Relaxed structures: Immm Rb2PtS2(011) on Fm-3m Mg2Si(110)

5 cells of Rb2PtS2(011) on 4 of Mg2Si(110), with [5-11] along [1-1-1]; the film is strained by +3.7% and −1.8% in the plane and −0.7% along its normal. The learned potential PET-MAD placed the film on the substrate, for up to three pairs of terminations. DFT then relaxed up to 6 Å on each side of the interface, with the rest of the substrate held and the rest of the film rigid, and the same atoms of each slab alone.

The interface (80 Mg, 20 Pt, 40 Rb, 40 S and 40 Si atoms), relaxed in r2SCAN+rVV10:
220
Lattice="8.9404 6.3218 0 -8.9404 6.3218 0 0 0 57.6" pbc="T T F"
Si -2.237 3.16 7.123
Si 2.233 3.16 7.123
Si -2.237 9.482 7.123
Si 2.233 9.482 7.123
Mg -0.001 1.705 7.238
Mg -4.471 4.61 7.244
Mg -0.001 4.61 7.244
Mg 4.47 4.61 7.244
Mg -4.471 8.026 7.238
Mg -0.001 8.026 7.238
Mg 4.47 8.026 7.238
Mg -0.001 10.932 7.244
Si 0.001 0.001 9.34
Si -4.469 6.322 9.34
Si 0.001 6.322 9.34
Si 4.471 6.322 9.34
Mg -2.234 1.607 9.361
Mg 2.236 1.607 9.361
Mg -2.233 4.716 9.362
Mg 2.237 4.716 9.362
Mg -2.234 7.928 9.361
Mg 2.236 7.929 9.361
Mg -2.233 11.038 9.362
Mg 2.237 11.038 9.362
Mg 0 1.58 11.614
Si -2.235 3.161 11.614
Si 2.235 3.161 11.614
Mg -4.47 4.741 11.614
Mg 0 4.741 11.614
Mg 4.47 4.741 11.614
Mg -4.47 7.902 11.614
Mg 0 7.902 11.614
Mg 4.47 7.902 11.614
Si -2.235 9.483 11.614
Si 2.235 9.483 11.614
Mg 0 11.063 11.614
Si 0 0 13.849
Mg -2.235 1.58 13.849
Mg 2.235 1.58 13.849
Mg -6.705 4.741 13.849
Mg -2.235 4.741 13.849
Mg 2.235 4.741 13.849
Mg 6.705 4.741 13.849
Si -4.47 6.322 13.849
Si 0 6.322 13.849
Si 4.47 6.322 13.849
Mg -2.235 7.902 13.849
Mg 2.235 7.902 13.849
Mg 0 1.58 16.084
Si -2.235 3.161 16.084
Si 2.235 3.161 16.084
Mg -4.47 4.741 16.084
Mg 0 4.741 16.084
Mg 4.47 4.741 16.084
Mg -4.47 7.902 16.084
Mg 0 7.902 16.084
Mg 4.47 7.902 16.084
Si -2.235 9.483 16.084
Si 2.235 9.483 16.084
Mg 0 11.063 16.084
Si 0 0 18.319
Mg -2.235 1.58 18.319
Mg 2.235 1.58 18.319
Mg -6.705 4.741 18.319
Mg -2.235 4.741 18.319
Mg 2.235 4.741 18.319
Mg 6.705 4.741 18.319
Si -4.47 6.322 18.319
Si 0 6.322 18.319
Si 4.47 6.322 18.319
Mg -2.235 7.902 18.319
Mg 2.235 7.902 18.319
Mg 0 1.58 20.554
Si -2.235 3.161 20.554
Si 2.235 3.161 20.554
Mg -4.47 4.741 20.554
Mg 0 4.741 20.554
Mg 4.47 4.741 20.554
Mg -4.47 7.902 20.554
Mg 0 7.902 20.554
Mg 4.47 7.902 20.554
Si -2.235 9.483 20.554
Si 2.235 9.483 20.554
Mg 0 11.063 20.554
Mg -6.696 4.743 22.776
Mg -2.226 4.731 22.794
Mg 2.226 4.731 22.793
Mg 6.698 4.744 22.775
Si -4.469 6.305 22.754
Si 0.001 6.306 22.756
Si 4.47 6.306 22.754
Mg -6.714 7.881 22.782
Mg -2.244 7.874 22.77
Mg 2.246 7.875 22.773
Mg 6.714 7.881 22.782
Si 0.001 12.627 22.751
Mg -0.003 1.533 24.992
Mg -4.431 4.741 25.022
Mg 4.428 4.74 25.019
Mg 0 4.752 25.047
Mg -4.514 7.874 24.976
Mg 0.002 7.886 24.955
Mg 4.52 7.872 24.98
Si -2.251 9.48 25.02
Si 2.255 9.479 25.028
Mg 0.007 11.041 24.994
Si -2.216 3.139 25.081
Si 2.216 3.139 25.08
Mg -2.244 7.64 26.891
Mg 2.248 7.632 26.894
Mg -6.733 7.724 27.126
Si -4.447 6.273 27.194
Si -0.001 6.297 27.216
Si 4.452 6.268 27.192
Mg 6.738 7.745 27.156
Si 0.005 12.535 27.175
Mg 6.658 4.712 27.255
Mg 2.301 11.008 27.299
Mg -2.199 4.639 27.412
Mg 2.195 4.631 27.422
S -1.92 3.261 29.773
S 1.873 3.27 29.794
Rb -1.806 6.712 30.177
Rb 1.748 6.72 30.181
S -3.463 9.545 30.201
S 3.391 9.566 30.152
Rb -0.025 0.347 30.323
Rb -5.34 6.716 30.283
Rb 5.281 6.706 30.289
S -0.037 9.46 30.449
Pt -0.03 3.854 31.181
Pt -3.619 3.904 31.351
Pt 3.556 3.911 31.384
Pt -1.82 10.288 31.697
Pt 1.76 10.288 31.676
S -1.743 4.55 32.651
S 1.667 4.568 32.663
S -5.255 4.723 32.874
S 5.201 4.731 32.899
S -0.022 11.103 33.044
Rb -1.836 1.327 33.397
Rb 1.783 1.337 33.395
Rb -0.029 7.706 33.383
Rb -3.577 7.752 33.372
Rb 3.52 7.754 33.373
Rb -3.606 4.538 35.609
Rb -0.03 4.538 35.609
Rb 3.546 4.538 35.609
Rb -1.818 10.86 35.609
Rb 1.758 10.86 35.609
S -0.027 1.084 36.152
S -5.392 7.405 36.152
S -1.816 7.405 36.152
S 1.761 7.405 36.152
S 5.337 7.405 36.152
Pt -1.815 2.018 37.384
Pt 1.761 2.018 37.384
Pt -3.603 8.34 37.384
Pt -0.027 8.34 37.384
Pt 3.549 8.34 37.384
S -3.603 2.955 38.612
S -0.027 2.955 38.612
S 3.549 2.955 38.612
S -1.815 9.277 38.612
S 1.761 9.277 38.612
Rb -5.392 5.827 39.156
Rb -1.816 5.826 39.156
Rb 1.76 5.826 39.156
Rb 5.336 5.827 39.156
Rb -0.028 12.148 39.156
Rb -1.818 2.704 41.401
Rb 1.758 2.703 41.401
Rb -3.606 9.025 41.401
Rb -0.03 9.025 41.401
Rb 3.546 9.025 41.401
S -7.18 5.57 41.943
S -3.604 5.57 41.943
S -0.028 5.57 41.943
S 3.549 5.57 41.943
S 7.125 5.57 41.943
Pt -0.027 0.183 43.175
Pt -5.391 6.505 43.175
Pt -1.815 6.505 43.175
Pt 1.761 6.505 43.175
Pt 5.337 6.505 43.175
S -7.18 7.442 44.404
S -3.603 7.442 44.404
S -0.027 7.442 44.404
S 3.549 7.442 44.404
S 7.125 7.442 44.404
Rb -3.604 3.992 44.947
Rb -0.028 3.992 44.947
Rb 3.548 3.992 44.947
Rb -1.816 10.313 44.947
Rb 1.76 10.313 44.947
Rb -0.034 0.866 47.155
Rb -5.398 7.187 47.155
Rb -1.822 7.187 47.155
Rb 1.754 7.187 47.155
Rb 5.33 7.187 47.155
S -1.817 3.742 47.762
S 1.759 3.742 47.762
S -3.605 10.064 47.762
S -0.029 10.064 47.762
S 3.547 10.064 47.762
Pt -3.604 4.732 48.965
Pt -0.028 4.732 48.965
Pt 3.548 4.732 48.965
Pt -1.816 11.053 48.965
Pt 1.76 11.053 48.965
S -5.392 5.687 50.179
S -1.816 5.687 50.179
S 1.76 5.688 50.179
S 5.336 5.688 50.179
S -0.028 12.009 50.179
Rb -1.812 2.176 50.648
Rb 1.764 2.176 50.648
Rb -3.601 8.498 50.648
Rb -0.024 8.498 50.648
Rb 3.552 8.498 50.648

The strained slab of Immm Rb2PtS2(011) alone (20 Pt, 40 Rb and 40 S atoms), relaxed in r2SCAN+rVV10:
100
Lattice="8.9404 6.3218 0 -8.9404 6.3218 0 0 0 34.56" pbc="T T F"
Rb -5.391 6.198 6.941
Rb -1.816 6.195 6.943
Rb 1.762 6.193 6.94
Rb 5.338 6.199 6.943
Rb -0.027 12.514 6.944
S -1.814 2.692 7.364
S 1.762 2.692 7.363
S -3.602 9.015 7.363
S -0.026 9.012 7.364
S 3.55 9.016 7.362
Pt -3.602 3.643 8.589
Pt -0.025 3.643 8.59
Pt 3.55 3.644 8.589
Pt -1.813 9.965 8.59
Pt 1.762 9.965 8.589
S -5.39 4.623 9.806
S -1.814 4.621 9.809
S 1.763 4.622 9.808
S 5.339 4.622 9.807
S -0.025 10.941 9.81
Rb -7.175 7.521 10.401
Rb -3.598 7.523 10.402
Rb -0.022 7.518 10.401
Rb 3.554 7.524 10.402
Rb 7.131 7.52 10.401
Rb -3.599 4.385 12.614
Rb -0.023 4.385 12.614
Rb 3.553 4.385 12.614
Rb -1.811 10.707 12.614
Rb 1.765 10.707 12.614
S -0.02 0.93 13.156
S -5.385 7.252 13.156
S -1.809 7.252 13.156
S 1.768 7.252 13.156
S 5.344 7.252 13.156
Pt -1.808 1.864 14.388
Pt 1.768 1.864 14.388
Pt -3.596 8.186 14.388
Pt -0.02 8.186 14.388
Pt 3.556 8.186 14.388
S -3.596 2.801 15.616
S -0.02 2.801 15.616
S 3.556 2.801 15.616
S -1.808 9.123 15.616
S 1.768 9.123 15.616
Rb -5.385 5.673 16.16
Rb -1.809 5.673 16.16
Rb 1.767 5.673 16.16
Rb 5.343 5.673 16.16
Rb -0.021 11.995 16.16
Rb -1.811 2.55 18.405
Rb 1.765 2.55 18.405
Rb -3.599 8.872 18.405
Rb -0.023 8.872 18.405
Rb 3.553 8.872 18.405
S -7.173 5.417 18.948
S -3.597 5.417 18.948
S -0.021 5.417 18.948
S 3.556 5.417 18.948
S 7.132 5.417 18.948
Pt -0.02 0.029 20.18
Pt -5.384 6.351 20.18
Pt -1.808 6.351 20.18
Pt 1.768 6.351 20.18
Pt 5.344 6.351 20.18
S -7.173 7.288 21.408
S -3.596 7.288 21.408
S -0.02 7.288 21.408
S 3.556 7.288 21.408
S 7.132 7.288 21.408
Rb -3.597 3.838 21.951
Rb -0.021 3.838 21.951
Rb 3.555 3.838 21.951
Rb -1.809 10.16 21.951
Rb 1.767 10.16 21.951
Rb -0.027 0.712 24.159
Rb -5.391 7.034 24.159
Rb -1.815 7.034 24.159
Rb 1.761 7.034 24.159
Rb 5.337 7.034 24.159
S -1.81 3.589 24.766
S 1.766 3.589 24.766
S -3.598 9.91 24.766
S -0.022 9.91 24.766
S 3.554 9.91 24.766
Pt -3.597 4.578 25.969
Pt -0.021 4.578 25.969
Pt 3.555 4.578 25.969
Pt -1.809 10.9 25.969
Pt 1.767 10.9 25.969
S -5.385 5.534 27.183
S -1.809 5.534 27.183
S 1.767 5.534 27.183
S 5.343 5.534 27.183
S -0.021 11.856 27.183
Rb -1.805 2.023 27.653
Rb 1.771 2.023 27.653
Rb -3.593 8.344 27.653
Rb -0.017 8.344 27.653
Rb 3.559 8.344 27.653
